Relaxed surfaces of K4SbBi3O12 (P-1)

Miller indices refer to the conventional cell with roughly a = 8.9 Å, b = 8.9 Å, c = 8.9 Å, alpha = 78.3°, beta = 78.3°, gamma = 78.3°. A slab's termination, or an adsorbate's site, needn't be the most stable one. Unless it was free, the lattice is the bulk crystal's, which may come from another functional.

A (111) slab (12 Bi, 16 K, 48 O and 4 Sb atoms), relaxed in r2SCAN:
80
Lattice="11.2282 0 0 -5.6034 9.7385 0 0 0 26.8213" pbc="T T F"
K 4.194 0.817 7.951
K 9.846 0.815 7.984
K 6.993 5.647 7.959
K 1.452 5.681 7.991
O 0.9 0.857 9.114
O 0.294 3.707 9.124
O -1.969 5.662 9.119
O 0.287 7.641 9.123
O 5.875 7.617 9.115
O -2.495 8.579 9.116
O 3.105 8.571 9.122
O 6.396 0.934 9.202
O 8.592 2.67 9.195
O 3.21 2.786 9.202
O 3.685 5.576 9.198
O 5.941 3.758 9.263
Bi -1.443 4.007 10.304
Sb 4.276 4.036 10.337
Bi -4.199 8.933 10.294
Bi 1.416 8.978 10.305
Bi 1.467 2.47 10.39
Sb 6.976 2.45 10.394
Bi -1.386 7.283 10.376
Bi 4.22 7.251 10.392
O 7.581 0.894 11.522
O 5.304 2.729 11.484
O 8.053 3.713 11.522
O 2.649 3.823 11.523
O 4.853 5.559 11.525
O 2.009 0.8 11.565
O -0.286 2.751 11.569
O -0.845 5.621 11.563
O -3.108 7.619 11.555
O 2.513 7.638 11.573
O -0.25 8.621 11.57
O 5.353 8.611 11.559
K 4.245 0.823 12.929
K 9.806 0.796 12.928
K 1.396 5.669 12.939
K 7.058 5.681 12.935
K -1.412 4.048 13.886
K 4.25 4.06 13.883
K -4.16 8.932 13.893
K 1.4 8.906 13.892
O 3.133 2.09 15.248
O 0.293 1.117 15.262
O 5.895 1.108 15.251
O 8.753 2.109 15.267
O 6.49 4.108 15.258
O 0.793 4.17 15.296
O 2.997 5.906 15.298
O -2.408 6.015 15.3
O 0.342 6.999 15.337
O 5.931 6.977 15.252
O -1.935 8.834 15.299
O 3.637 8.929 15.256
Bi 7.032 2.445 16.446
Bi 1.425 2.478 16.43
Sb -1.33 7.278 16.427
Bi 4.179 7.259 16.431
Bi 4.23 0.75 16.517
Bi 9.845 0.796 16.527
Sb 1.37 5.693 16.484
Bi 7.088 5.722 16.518
O 1.961 4.152 17.623
O -0.295 5.97 17.558
O 2.436 6.943 17.619
O -2.946 7.058 17.626
O -0.751 8.795 17.62
O 8.141 1.149 17.705
O 2.541 1.158 17.699
O -0.23 2.112 17.707
O 5.359 2.087 17.698
O 7.615 4.066 17.702
O 5.352 6.021 17.697
O 4.746 8.871 17.707
K 4.193 4.047 18.83
K -4.2 8.913 18.837
K -1.347 4.082 18.863
K 1.452 8.912 18.87
